Relaxed point defects in PICd2 (I-42d)

Each is one defect in a periodic cell, named by the atoms that it adds and removes. Nearby atoms may have rearranged, and its site needn't be the most stable one. Unless it was free, the lattice is the bulk crystal's, which may come from another functional.

One I vacancy (Cd24I11P12, charge +1), relaxed in r2SCAN:
47
Lattice="3.1976 -9.5929 -6.3069 3.1976 9.5929 -6.3069 9.5929 -3.1976 6.3069" pbc="T T T"
P 6.37 -3.223 -9.489
I 9.566 -0.005 -9.441
Cd 8.187 -2.403 -8.084
Cd 4.612 2.377 -8.101
Cd 4.837 -4.31 -7.87
I 6.411 -6.411 -6.302
P 9.634 -3.211 -6.294
I 6.382 6.405 -6.3
Cd 8.538 -4.812 -4.751
Cd 10.679 -1.561 -4.77
Cd 4.251 4.793 -4.77
Cd 4.252 -8.009 -4.746
Cd 14.954 -4.786 -4.742
Cd 3.996 -1.789 -4.555
Cd 8.806 1.78 -4.554
P 3.233 -6.378 -3.188
P 9.587 -6.39 -3.161
I 6.38 -3.182 -3.178
I 12.799 -3.189 -3.16
I 6.403 3.182 -3.174
P 9.589 6.393 -3.157
P 3.194 0.025 -3.135
P 9.608 -0.036 -3.135
Cd 7.991 -7.434 -1.589
Cd 11.182 -5.339 -1.594
Cd 1.575 -1.029 -1.575
Cd 7.963 -1.046 -1.583
Cd 4.823 1.041 -1.572
Cd 4.747 -5.299 -1.545
Cd 11.155 1.074 -1.53
Cd 8.048 5.309 -1.548
P 12.789 -6.425 -0.053
P 12.771 -12.776 -0.008
I 9.579 -9.591 -0.025
P 6.403 -6.346 -0.029
I 9.609 -3.196 -0.025
P 6.399 -0.001 0.012
P 12.767 -0.024 0.008
I 9.608 3.187 0.026
Cd 11.722 -8.034 1.508
Cd 7.47 -4.735 1.537
Cd 11.704 -1.648 1.546
Cd 5.351 -1.59 1.589
Cd 7.437 1.595 1.589
I 9.591 -6.399 3.139
I 9.602 0 3.143
Cd 8.003 -2.144 4.697

One I vacancy (Cd24I11P12, charge -1), relaxed in r2SCAN:
47
Lattice="3.1976 -9.5929 -6.3069 3.1976 9.5929 -6.3069 9.5929 -3.1976 6.3069" pbc="T T T"
P 6.286 -3.19 -9.506
I 9.533 -0.018 -9.427
P 6.159 3.007 -9.232
Cd 8.05 -2.361 -8.033
Cd 4.741 -4.157 -7.797
Cd 5.005 1.425 -7.387
P 3.3 3.149 -6.378
I 6.361 -6.393 -6.287
P 9.555 -3.232 -6.31
I 12.8 0.02 -6.275
P 3.29 -3.049 -6.12
Cd 4.483 -0.749 -5.682
Cd 14.921 -4.725 -4.791
Cd 10.65 -1.581 -4.802
Cd 4.148 4.828 -4.804
Cd 4.126 -7.918 -4.667
Cd 8.462 -4.757 -4.653
Cd 2.369 -4.71 -4.481
Cd 8.801 1.747 -4.549
P 3.276 -0.085 -3.375
I 12.666 -3.31 -3.304
P 9.561 -6.429 -3.159
I 6.399 3.208 -3.182
I 6.358 -3.266 -3.129
P 9.573 -0.083 -3.129
I 12.753 3.235 -3.142
Cd 1.651 -0.918 -1.708
Cd 4.738 0.977 -1.698
Cd 7.923 -1.161 -1.589
Cd 11.255 0.939 -1.604
Cd 8.004 5.315 -1.564
Cd 7.988 -7.477 -1.55
Cd 11.223 -5.605 -1.531
Cd 4.689 -5.473 -1.546
P 6.34 0.005 -0.059
P 6.422 -6.34 0.013
I 3.189 -3.174 0.002
I 9.616 -3.178 -0.004
P 0.061 0.047 -0.043
I 9.591 3.166 -0.046
Cd 7.507 -4.686 1.543
Cd 7.379 1.597 1.524
Cd 5.322 -1.582 1.553
Cd 11.789 -1.434 1.674
P 6.372 -3.165 3.156
I 9.525 0.062 3.175
Cd 7.98 -2.133 4.739

One P vacancy (Cd24I12P11, charge +3), relaxed in r2SCAN:
47
Lattice="3.1976 -9.5929 -6.3069 3.1976 9.5929 -6.3069 9.5929 -3.1976 6.3069" pbc="T T T"
P 6.462 -3.192 -9.459
P 6.346 3.211 -9.417
Cd 4.942 -4.19 -7.753
Cd 7.922 -2.038 -7.821
Cd 4.853 2.068 -7.798
I 6.481 -6.421 -6.307
P 9.535 -3.165 -6.334
P 3.279 -3.115 -6.288
I 6.455 0.047 -6.288
P 3.2 3.111 -6.288
I 6.297 6.357 -6.228
Cd 4.329 -1.462 -4.761
Cd 10.517 -1.537 -4.791
Cd 8.58 -4.705 -4.662
Cd 8.552 1.702 -4.666
Cd 4.155 4.668 -4.659
Cd 4.99 -7.568 -4.155
Cd 14.178 -5.277 -4.231
P 9.592 -6.377 -3.153
I 6.356 -3.179 -3.151
I 12.708 -3.123 -3.154
P 9.581 0.042 -3.167
P 3.19 0.087 -3.159
I 12.748 3.06 -3.211
P 9.589 6.287 -3.169
I 6.533 -9.681 -3.124
I 6.353 3.211 -3.112
Cd 10.732 -11.025 -2.128
Cd 2.032 -1.779 -2.138
Cd 7.99 -1.062 -1.643
Cd 11.213 0.901 -1.56
Cd 4.852 0.974 -1.572
Cd 7.903 5.389 -1.601
Cd 8.007 -7.334 -1.526
Cd 11.187 -5.421 -1.54
Cd 4.748 -5.269 -1.531
I 9.527 3.189 -0.076
I 9.641 -9.537 0.036
P 6.358 -6.347 0.005
I 9.59 -3.231 -0.038
P 6.429 -0.065 -0.01
Cd 5.411 -1.766 1.44
Cd 11.912 -8.021 1.486
Cd 7.536 -4.753 1.48
Cd 11.621 -1.697 1.48
Cd 7.335 1.628 1.526
I 9.658 0.1 3.143

One P vacancy (Cd24I12P11, charge -3), relaxed in r2SCAN:
47
Lattice="3.1976 -9.5929 -6.3069 3.1976 9.5929 -6.3069 9.5929 -3.1976 6.3069" pbc="T T T"
P 6.323 -2.928 -9.565
I 9.752 -0.097 -9.293
Cd 4.81 -4.109 -7.989
Cd 4.855 2.397 -7.979
Cd 8.022 -2.27 -7.908
I 6.55 -6.239 -6.398
P 9.555 3.156 -6.366
P 3.201 -3.214 -6.297
P 9.631 -3.233 -6.296
I 12.848 -0.101 -6.306
I 6.364 -0.004 -6.33
Cd 4.148 -8.55 -4.94
Cd 4.108 5.085 -4.877
Cd 10.651 -1.558 -4.771
Cd 8.47 1.582 -4.778
Cd 8.604 -4.871 -4.737
Cd 14.992 -4.167 -4.731
Cd 4.151 -1.569 -4.708
P 3.342 -6.586 -3.35
I 12.74 3.063 -3.288
I 6.401 -3.213 -3.172
P 9.488 -0.029 -3.188
I 6.36 3.247 -3.234
P 9.606 -6.455 -3.11
P 3.21 0.05 -3.107
I 12.542 -3.061 -2.896
Cd 4.726 -5.418 -1.651
Cd 11.13 1.07 -1.686
Cd 4.873 1.083 -1.582
Cd 8.032 5.364 -1.622
Cd 8.057 -7.557 -1.492
Cd 11.136 -5.334 -1.501
Cd 7.961 -1.086 -1.535
Cd 1.377 0.09 -1.297
Cd 11.457 6.127 -1.122
I 3.234 -3.211 -0.059
P 12.8 0.134 -0.085
I 9.442 3.052 -0.063
I 9.554 -3.19 0.082
P 6.364 -0.052 0.058
Cd 11.78 -8.089 1.563
Cd 7.265 -4.877 1.625
Cd 5.351 -1.713 1.629
Cd 11.975 -1.475 1.597
Cd 7.494 1.522 1.627
I 9.721 0.096 3.118
P 6.549 -3.18 3.246

One P vacancy (Cd24I12P11, charge +1), relaxed in r2SCAN:
47
Lattice="3.1976 -9.5929 -6.3069 3.1976 9.5929 -6.3069 9.5929 -3.1976 6.3069" pbc="T T T"
P 6.429 -2.959 -9.665
P 6.346 2.953 -9.603
Cd 4.792 -3.878 -8.03
Cd 8.024 -2.127 -7.95
Cd 4.753 2.06 -7.885
I 6.237 -6.431 -6.283
P 9.566 -3.206 -6.344
P 3.208 -3.118 -6.279
P 3.213 3.178 -6.284
P 9.543 3.162 -6.311
I 6.312 -0.039 -6.227
Cd 15.165 -4.441 -5.027
Cd 4.178 -8.293 -4.922
Cd 4.268 4.872 -4.8
Cd 8.492 -4.763 -4.736
Cd 10.609 -1.617 -4.744
Cd 8.453 1.566 -4.73
Cd 4.03 -1.563 -4.517
I 6.415 -9.613 -3.262
I 12.857 -3.223 -3.299
P 9.583 -6.36 -3.167
P 9.619 0.018 -3.17
I 6.316 -3.213 -3.137
I 6.348 3.205 -3.096
P 9.774 6.301 -3.027
P 2.967 0.052 -2.932
Cd 4.83 -5.581 -1.78
Cd 7.972 -7.398 -1.603
Cd 8.025 -1.041 -1.6
Cd 11.216 1.041 -1.565
Cd 11.139 -5.341 -1.535
Cd 8.037 5.306 -1.529
Cd 4.704 1.038 -1.44
Cd 1.344 -1.021 -1.312
I 9.703 -9.729 -0.068
I 9.6 -3.187 0.019
I 3.152 -3.097 -0.025
P 6.434 -0.014 0.008
I 9.759 3.286 0.06
Cd 11.875 -8.121 1.442
Cd 7.477 -4.857 1.559
Cd 7.423 1.617 1.581
Cd 5.604 -1.609 1.712
Cd 11.735 -1.536 1.666
I 9.654 -6.378 3.228
I 9.595 0.018 3.294
Cd 8.234 -2.226 4.852

One P vacancy (Cd24I12P11, charge -1), relaxed in r2SCAN:
47
Lattice="3.1976 -9.5929 -6.3069 3.1976 9.5929 -6.3069 9.5929 -3.1976 6.3069" pbc="T T T"
Cd 5.971 -1.177 -10.832
P 6.433 -3.222 -9.476
I 9.68 -0.052 -9.349
Cd 4.782 -4.228 -7.918
Cd 8.064 -2.291 -7.868
Cd 4.757 2.285 -7.924
I 6.38 -0.006 -6.366
P 9.542 3.151 -6.374
I 6.325 -6.44 -6.269
I 12.841 -0.113 -6.346
P 9.632 -3.243 -6.228
Cd 8.496 1.554 -4.783
Cd 4.288 4.839 -4.799
Cd 8.519 -4.885 -4.74
Cd 4.228 -1.602 -4.725
Cd 10.686 -1.595 -4.692
Cd 3.82 -8.322 -4.469
I 12.715 3.11 -3.28
P 3.164 -6.284 -3.204
I 6.398 -3.189 -3.159
P 9.559 0.004 -3.164
I 6.396 3.201 -3.172
P 9.608 -6.415 -3.123
I 12.745 -3.139 -3.086
P 3.252 0.007 -3.119
P 9.545 6.385 -3.137
Cd 1.265 -0.703 -1.762
Cd 4.767 -5.303 -1.601
Cd 11.181 -5.269 -1.582
Cd 7.978 -1.035 -1.568
Cd 11.12 1.106 -1.577
Cd 8.046 -7.512 -1.536
Cd 4.786 1.101 -1.505
Cd 8.032 5.297 -1.501
I 3.114 -3.055 -0.058
P 12.784 -6.365 -0.031
P 6.416 0.033 0.032
P 12.746 0.053 -0.016
I 9.563 -3.184 0.057
I 9.692 3.27 0.055
Cd 11.644 -7.997 1.454
Cd 7.27 -4.841 1.561
Cd 5.349 -1.566 1.598
Cd 11.838 -1.568 1.609
Cd 7.526 1.625 1.593
I 9.622 0.043 3.142
Cd 8.435 -2.779 4.471

One P vacancy (Cd24I12P11, charge +2, atomic moments summing to 0.4 μB), relaxed in r2SCAN:
47
Lattice="3.1976 -9.5929 -6.3069 3.1976 9.5929 -6.3069 9.5929 -3.1976 6.3069" pbc="T T T"
P 6.531 -3.063 -9.506
P 6.359 3.032 -9.514
Cd 4.908 -3.93 -7.861
Cd 8.127 -2.083 -7.882
Cd 4.731 2.162 -7.852
P 9.592 -3.219 -6.266
P 3.247 -3.077 -6.277
I 6.441 0.043 -6.337
P 9.598 3.157 -6.284
I 6.401 6.226 -6.309
I 6.224 -6.469 -6.184
Cd 8.429 -4.78 -4.729
Cd 10.498 -1.604 -4.653
Cd 4.328 -1.429 -4.747
Cd 8.464 1.643 -4.675
Cd 4.201 4.762 -4.694
Cd 4.143 -8.448 -4.527
Cd 14.991 -4.432 -4.494
I 6.514 -9.666 -3.161
P 9.559 -6.354 -3.171
I 12.813 3.031 -3.236
P 9.558 6.258 -3.17
I 6.325 -3.194 -3.137
I 12.711 -3.145 -3.09
P 3.219 0.093 -3.099
P 9.565 0.065 -3.112
I 6.34 3.217 -3.06
Cd 10.758 -11.089 -2.114
Cd 2.065 -1.793 -2.084
Cd 4.884 -5.572 -1.707
Cd 8.012 -7.418 -1.566
Cd 11.159 -5.402 -1.563
Cd 7.92 -1.023 -1.626
Cd 11.123 1.025 -1.457
Cd 8.016 5.265 -1.463
Cd 4.704 1.14 -1.385
I 9.641 -9.572 0.045
I 9.57 -3.188 -0.02
P 6.391 0.006 0.022
P 12.746 -0.032 0.065
I 9.756 3.341 0.105
Cd 12.001 -8.088 1.455
Cd 7.525 -4.764 1.465
Cd 5.413 -1.692 1.518
Cd 7.415 1.676 1.542
Cd 11.638 -1.666 1.562
I 9.637 0.14 3.158

One P vacancy (Cd24I12P11, charge -2, atomic moments summing to 0.5 μB), relaxed in r2SCAN:
47
Lattice="3.1976 -9.5929 -6.3069 3.1976 9.5929 -6.3069 9.5929 -3.1976 6.3069" pbc="T T T"
P 6.369 -2.903 -9.619
I 9.749 -0.099 -9.374
Cd 4.807 -4.026 -8.028
Cd 8.023 -2.197 -7.92
Cd 4.823 2.24 -7.945
I 6.54 -6.166 -6.459
I 12.857 -0.126 -6.352
P 9.564 3.116 -6.37
P 3.235 3.306 -6.368
P 3.195 -3.204 -6.299
P 9.627 -3.213 -6.329
I 6.321 -0.025 -6.286
Cd 4.199 -8.408 -4.911
Cd 4.203 5.056 -4.88
Cd 8.588 -4.828 -4.752
Cd 14.95 -4.292 -4.835
Cd 10.651 -1.564 -4.781
Cd 8.485 1.548 -4.774
Cd 4.052 -1.595 -4.62
P 3.268 -6.607 -3.332
I 6.349 -3.213 -3.167
P 9.523 -0.041 -3.175
I 12.791 3.076 -3.25
I 6.355 3.211 -3.225
P 9.595 -6.423 -3.135
P 3.1 0.071 -3.055
I 12.603 -3.117 -2.97
Cd 4.753 -5.476 -1.676
Cd 11.177 1.049 -1.673
Cd 4.832 1.06 -1.563
Cd 8.007 5.312 -1.634
Cd 8.052 -7.551 -1.54
Cd 11.113 -5.337 -1.493
Cd 7.968 -1.082 -1.543
Cd 1.419 0.204 -1.143
Cd 11.308 6.361 -1.026
I 9.479 3.056 -0.056
I 3.307 -3.245 -0.041
I 9.564 -3.187 0.072
P 6.375 -0.043 0.053
Cd 11.76 -8.12 1.505
Cd 7.355 -4.943 1.611
Cd 5.452 -1.718 1.647
Cd 11.902 -1.441 1.628
Cd 7.49 1.553 1.613
P 6.57 -3.27 3.242
I 9.7 0.124 3.154

One Cd vacancy (Cd23I12P12, charge -2), relaxed in r2SCAN:
47
Lattice="3.1976 -9.5929 -6.3069 3.1976 9.5929 -6.3069 9.5929 -3.1976 6.3069" pbc="T T T"
Cd 5.698 -1.269 -11.018
P 6.514 2.739 -9.644
P 6.411 -3.066 -9.467
I 9.61 -0.052 -9.476
Cd 4.769 2.572 -7.969
Cd 4.8 -4.162 -7.923
Cd 8.059 -2.121 -7.864
I 6.442 -6.304 -6.398
P 9.56 3.149 -6.359
P 9.617 -3.199 -6.263
I 12.76 -0.017 -6.286
P 3.336 -9.078 -6.154
I 6.382 -0.045 -6.248
Cd 8.531 -4.867 -4.779
Cd 8.563 1.516 -4.783
Cd 4.223 4.929 -4.766
Cd 2.459 -5.054 -4.749
Cd 4.233 -1.634 -4.709
Cd 10.719 -1.622 -4.683
I 6.371 3.19 -3.204
P 9.55 6.334 -3.203
P 9.547 -6.441 -3.142
I 6.367 -3.239 -3.135
I 12.725 -3.232 -3.071
P 3.175 -0.021 -3.14
P 9.585 -0.029 -3.134
I 12.763 3.215 -3.138
Cd 4.666 -5.628 -1.681
Cd 7.962 -7.588 -1.588
Cd 11.164 -5.388 -1.581
Cd 7.932 -1.058 -1.6
Cd 11.118 1.151 -1.572
Cd 7.956 5.323 -1.582
Cd 1.462 -0.774 -1.482
Cd 4.734 1.104 -1.547
P 12.761 -6.434 0.02
I 3.193 -3.196 -0.03
I 9.571 -3.211 0.03
P 6.355 -0.002 -0.004
P 12.727 0.094 0.016
I 9.576 3.242 0.027
Cd 7.412 -4.898 1.572
Cd 5.289 -1.575 1.609
Cd 11.787 -1.577 1.591
Cd 7.449 1.579 1.58
I 9.626 0.059 3.109
Cd 7.983 -2.544 4.787

One Cd vacancy (Cd23I12P12, charge -1, atomic moments summing to 0.5 μB), relaxed in r2SCAN:
47
Lattice="3.1976 -9.5929 -6.3069 3.1976 9.5929 -6.3069 9.5929 -3.1976 6.3069" pbc="T T T"
Cd 5.62 -1.319 -10.964
P 6.293 2.888 -9.661
P 6.407 -3.155 -9.506
I 9.598 -0.042 -9.477
Cd 8.099 -2.202 -7.961
Cd 4.836 -4.197 -7.883
Cd 4.76 2.011 -7.905
I 6.442 -6.327 -6.367
P 9.63 -3.231 -6.31
I 6.343 -0.075 -6.265
I 12.699 -0.013 -6.332
P 3.246 -8.984 -5.936
Cd 8.527 -4.865 -4.8
Cd 8.529 1.557 -4.788
Cd 4.263 4.883 -4.833
Cd 10.596 -1.604 -4.723
Cd 4.104 -1.665 -4.59
P 9.565 -6.424 -3.164
I 6.338 -3.251 -3.152
I 6.412 3.226 -3.201
I 12.691 -3.263 -3.12
P 9.562 0.001 -3.149
P 3.15 0.056 -3.075
Cd 4.777 -5.689 -1.827
Cd 7.955 -7.541 -1.628
Cd 11.145 -5.4 -1.557
Cd 7.955 -1.046 -1.579
Cd 4.823 1.142 -1.56
Cd 11.225 1.099 -1.65
Cd 8.067 5.316 -1.555
Cd 1.619 -0.507 -1.192
P 6.353 -6.425 -0.072
I 3.173 -3.129 -0.05
P 12.815 0.013 -0.053
P 12.776 -6.419 0.016
I 9.598 -3.196 0.018
P 6.372 -0.012 0.016
I 9.661 3.208 0.023
Cd 11.76 -8.181 1.43
Cd 7.448 -4.859 1.536
Cd 5.313 -1.59 1.64
Cd 11.772 -1.528 1.605
Cd 7.473 1.593 1.566
I 9.61 -6.412 3.107
P 6.455 -3.237 3.14
I 9.621 0.05 3.137
Cd 8.014 -2.362 4.847

One interstitial I atom (Cd24I13P12, charge +1), loosely relaxed in r2SCAN:
49
Lattice="3.1976 -9.5929 -6.3069 3.1976 9.5929 -6.3069 9.5929 -3.1976 6.3069" pbc="T T T"
P 6.344 -3.208 -9.46
Cd 4.633 -4.578 -8.267
Cd 7.952 -2.107 -7.926
Cd 4.936 2.362 -7.949
I 7.003 0.515 -6.61
P 9.631 -3.107 -6.409
I 6.29 -6.263 -6.325
P 3.339 3.157 -6.268
P 15.818 -3.096 -6.168
I 4.56 -1.753 -6.229
Cd 8.661 -4.858 -5.006
Cd 10.655 -1.589 -4.752
Cd 4.245 -7.945 -4.678
Cd 14.847 -4.809 -4.689
Cd 4.271 4.819 -4.692
Cd 8.802 1.767 -4.613
I 6.44 -9.578 -3.288
P 9.45 -6.468 -3.34
Cd 4.603 -1.683 -3.318
P 3.317 -6.178 -3.21
I 12.754 -3.12 -3.167
P 9.745 0.045 -3.136
I 6.425 3.218 -3.127
I 6.732 -3.347 -2.902
P 3.058 0.108 -2.854
Cd 10.996 -5.216 -1.902
Cd 7.937 -7.446 -1.636
Cd 8.112 -0.857 -1.554
Cd 8.023 5.377 -1.647
Cd 11.128 -11.637 -1.527
Cd 11.312 1.001 -1.499
Cd 4.84 -5.411 -1.431
Cd 4.755 1.283 -1.433
Cd 1.426 -1.004 -1.349
P 12.468 -6.682 -0.48
I 9.758 -3.191 -0.054
P 6.383 0.012 -0.058
I 9.621 -9.471 0
I 3.201 -3.159 0.016
I 9.618 3.181 -0.033
P 6.583 -6.259 0.065
Cd 12.026 -1.879 1.392
Cd 7.503 1.566 1.512
Cd 11.702 -7.846 1.595
Cd 7.624 -4.633 1.589
Cd 5.379 -1.573 1.552
I 9.577 -0.227 2.895
P 6.44 -3.134 3.142
I 9.65 -6.33 3.208

One interstitial I atom (Cd24I13P12, charge -1), loosely relaxed in r2SCAN:
49
Lattice="3.1976 -9.5929 -6.3069 3.1976 9.5929 -6.3069 9.5929 -3.1976 6.3069" pbc="T T T"
P 6.499 -3.311 -9.476
Cd 5.017 2.146 -8.114
Cd 8.038 -2.1 -7.944
Cd 4.986 -4.12 -7.731
P 3.459 3.105 -6.491
P 9.594 -3.111 -6.302
I 6.472 0.024 -6.342
P 3.375 -2.979 -6.235
I 12.595 0.062 -6.182
I 6.666 -6.309 -6.133
Cd 4.147 -7.936 -5.092
Cd 4.287 4.684 -4.784
Cd 14.873 -5.006 -4.697
Cd 8.693 -4.716 -4.66
Cd 10.571 -1.506 -4.704
Cd 8.576 1.635 -4.718
Cd 4.364 -1.443 -4.597
P 3.344 -6.352 -3.379
I 6.38 -9.564 -3.175
I 12.844 -3.181 -3.227
P 3.066 0.087 -3.171
I 6.42 3.225 -3.162
P 9.658 -6.366 -3.088
I 6.452 -3.113 -3.135
P 9.57 0.06 -3.086
Cd 4.866 -5.318 -1.725
Cd 1.553 -1.164 -1.656
Cd 4.63 1.222 -1.666
Cd 8.012 -7.44 -1.557
Cd 11.368 -5.385 -1.609
Cd 7.998 5.524 -1.612
I 12.815 -9.628 -1.499
Cd 11.26 0.991 -1.528
Cd 8.044 -0.888 -1.386
I 9.584 -3.395 -0.176
I 9.58 3.484 -0.236
P 6.348 -6.384 -0.054
I 3.219 -3.244 -0.095
P 6.155 0.084 -0.123
P 12.768 6.117 0.026
Cd 11.861 -1.72 1.285
I 9.66 0.16 1.34
Cd 11.832 -7.966 1.367
Cd 7.419 -4.79 1.508
Cd 5.245 -1.51 1.507
Cd 7.161 1.634 1.511
I 9.583 -6.397 3.044
P 6.352 -3.128 3.012
Cd 8.007 -2.479 4.693

One interstitial P atom (Cd24I12P13, charge +1), relaxed in r2SCAN:
49
Lattice="3.1976 -9.5929 -6.3069 3.1976 9.5929 -6.3069 9.5929 -3.1976 6.3069" pbc="T T T"
P 6.273 -3.306 -9.585
I 9.515 -0.045 -9.389
Cd 7.778 -2.251 -7.962
Cd 4.703 -4.289 -7.932
Cd 4.835 2.222 -7.858
Cd 11.068 -3.925 -7.61
I 6.376 -6.325 -6.265
P 3.261 -3.089 -6.3
I 6.361 0.052 -6.346
I 6.342 6.377 -6.28
P 9.271 -2.947 -6.081
P 9.525 3.175 -6.147
P 9.892 -0.933 -5.346
Cd 14.947 -4.926 -4.942
Cd 4.117 4.747 -4.9
Cd 4.244 -1.4 -4.802
Cd 4.247 -8.024 -4.742
Cd 12.172 -1.526 -4.722
Cd 2.386 -4.635 -4.591
Cd 8.209 1.747 -4.596
Cd 8.418 -4.674 -4.481
P 9.179 -0.205 -3.345
P 3.151 0.065 -3.161
P 3.258 -6.411 -3.131
P 9.448 -6.437 -3.103
I 6.191 -3.228 -3.1
I 12.706 3.108 -3.147
I 6.226 3.389 -3.054
I 13.039 -3.438 -2.968
P 9.455 6.474 -3.042
Cd 11.007 0.728 -1.867
Cd 1.606 -1.118 -1.625
Cd 4.723 1.133 -1.568
Cd 7.798 -7.464 -1.531
Cd 7.786 -1.258 -1.523
Cd 10.994 -5.548 -1.415
Cd 4.758 -5.387 -1.44
I 10.174 -9.304 -0.284
P 12.621 -0.051 -0.159
P 0.031 -0.017 -0.051
I 9.434 3.248 -0.106
P 6.321 0.045 -0.004
I 9.462 -3.26 0.053
Cd 11.669 -1.633 1.498
Cd 5.302 -1.515 1.625
Cd 7.378 1.664 1.554
Cd 7.282 -4.809 1.766
I 9.584 0.021 3.01
Cd 8.116 -2.177 4.597

One interstitial P atom (Cd24I12P13, charge +3), loosely relaxed in r2SCAN:
49
Lattice="3.1976 -9.5929 -6.3069 3.1976 9.5929 -6.3069 9.5929 -3.1976 6.3069" pbc="T T T"
P 6.438 -3.133 -9.473
P 6.298 3.121 -9.446
Cd 4.708 -4.048 -7.949
Cd 8.092 -2.17 -7.916
Cd 4.719 2.04 -7.841
P 9.622 -3.176 -6.282
I 12.787 0.002 -6.306
I 6.535 0.052 -6.264
P 9.64 3.145 -6.28
I 6.479 6.111 -6.252
I 6.348 -6.186 -6.216
P 3.209 2.978 -6.112
Cd 4.934 -1.979 -5.166
Cd 8.573 -4.725 -4.682
Cd 14.956 -4.693 -4.661
Cd 10.581 -1.563 -4.699
Cd 4.487 -7.909 -4.589
Cd 8.67 1.683 -4.556
Cd 4.151 4.667 -4.592
I 12.804 -3.188 -3.177
I 12.755 2.998 -3.231
P 9.503 6.37 -3.158
I 6.426 -9.562 -3.091
P 9.606 -6.316 -3.12
P 9.677 0.023 -3.052
I 6.344 3.133 -3.055
I 6.366 -3.146 -3.006
P 2.537 0.357 -2.476
Cd 2.263 -2.188 -2.254
Cd 11.186 -5.186 -1.598
Cd 7.979 -0.909 -1.55
Cd 8.08 -7.417 -1.534
Cd 4.772 -5.607 -1.547
Cd 8.001 5.285 -1.506
Cd 4.726 1.168 -1.409
Cd 11.223 0.905 -1.344
P 1.77 -0.068 -0.501
P 12.568 -12.505 -0.057
P 12.684 -6.324 0.038
I 9.537 -3.176 0.037
P 6.369 0.057 0.034
I 9.731 3.261 0.028
Cd 11.77 -8.119 1.482
Cd 7.337 -4.675 1.467
Cd 7.392 1.749 1.526
Cd 5.362 -1.534 1.618
Cd 11.376 -1.599 1.688
I 9.488 0.194 3.172
Cd 7.836 -1.87 4.508

One interstitial P atom (Cd24I12P13, charge -1), relaxed in r2SCAN:
49
Lattice="3.1976 -9.5929 -6.3069 3.1976 9.5929 -6.3069 9.5929 -3.1976 6.3069" pbc="T T T"
P 6.333 -3.168 -9.486
I 9.677 -0.101 -9.396
Cd 4.767 -4.299 -7.962
Cd 7.977 -2.322 -7.88
Cd 4.844 2.547 -7.803
I 6.432 0.074 -6.445
I 6.434 -6.467 -6.289
P 9.619 -3.294 -6.328
P 3.249 -3.203 -6.34
I 12.718 -0.026 -6.308
P 9.598 3.198 -6.272
P 3.205 3.571 -6.289
P 15.616 -3.06 -5.819
Cd 3.698 5.968 -5.622
Cd 4.371 -1.528 -4.899
Cd 10.509 -1.564 -4.819
Cd 8.597 -4.843 -4.692
Cd 8.43 1.691 -4.686
Cd 2.408 1.896 -4.684
Cd 4.49 -8.081 -4.586
Cd 14.688 -4.339 -3.885
I 12.727 2.788 -3.543
P 3.483 0.155 -3.304
P 3.337 -6.393 -3.152
I 6.439 -3.194 -3.215
P 9.418 -0.043 -3.214
P 9.576 -6.452 -3.09
I 6.371 3.243 -3.146
P 9.666 6.32 -3.065
I 12.451 -2.926 -2.756
Cd 1.827 -1.039 -1.997
Cd 11.114 0.868 -1.702
Cd 4.876 -5.285 -1.555
Cd 5.004 1.068 -1.563
Cd 7.979 -7.487 -1.505
Cd 11.091 -5.372 -1.458
Cd 7.981 -1.113 -1.508
Cd 8.055 5.191 -1.546
Cd 11.093 -11.753 -1.397
P 12.644 4.759 -0.775
I 3.52 -3.159 -0.038
P 6.458 -0.026 0.107
I 9.509 3.154 0.126
I 9.632 -3.178 0.152
Cd 11.898 -8.039 1.548
Cd 7.498 -4.847 1.636
Cd 7.526 1.632 1.606
Cd 5.48 -1.679 1.651
I 9.627 -0.105 3.241

One interstitial P atom (Cd24I12P13, charge -3), relaxed in r2SCAN:
49
Lattice="3.1976 -9.5929 -6.3069 3.1976 9.5929 -6.3069 9.5929 -3.1976 6.3069" pbc="T T T"
Cd 5.608 -1.918 -11.049
P 6.673 -3.364 -9.381
Cd 4.902 2.387 -8.186
Cd 8.015 -2.054 -7.781
P 3.418 -2.985 -6.66
I 6.602 -6.38 -6.274
I 6.577 0.108 -6.318
P 3.488 2.839 -6.292
P 9.531 3.175 -6.331
P 3.376 9.274 -6.299
P 9.587 -3.061 -6.167
I 12.485 0.146 -6.078
Cd 4.121 -1.22 -5.101
Cd 4.23 -7.936 -5.048
Cd 8.656 -4.872 -4.759
Cd 4.266 4.649 -4.827
Cd 10.62 -1.541 -4.492
Cd 8.712 1.644 -4.541
P 3.332 -6.259 -3.444
P 3.136 0.114 -3.272
I 6.394 -9.599 -3.171
P 9.609 -6.533 -3.205
I 6.387 -3.162 -3.246
I 12.89 -3.154 -3.223
I 6.506 3.226 -3.08
P 9.673 0.077 -2.876
Cd 13.993 -7.418 -2.466
Cd 4.859 -5.338 -1.707
Cd 11.103 -5.315 -1.651
Cd 1.714 -1.206 -1.73
Cd 7.983 -7.444 -1.572
Cd 7.848 -1.005 -1.594
Cd 4.7 1.09 -1.63
Cd 7.909 5.604 -1.569
I 12.591 -9.768 -1.346
Cd 10.95 0.777 -0.787
I 9.624 3.755 -0.172
I 3.316 -3.254 -0.078
I 9.504 -3.199 -0.077
P 6.315 0.15 -0.041
Cd 11.971 -7.842 1.198
Cd 7.454 -4.806 1.501
Cd 5.404 -1.477 1.527
P 10.125 0.84 1.662
Cd 7.709 1.397 1.686
Cd 11.415 -1.269 1.93
I 9.686 -6.336 2.968
P 6.338 -3.181 3.043
Cd 8.055 -2.727 4.723
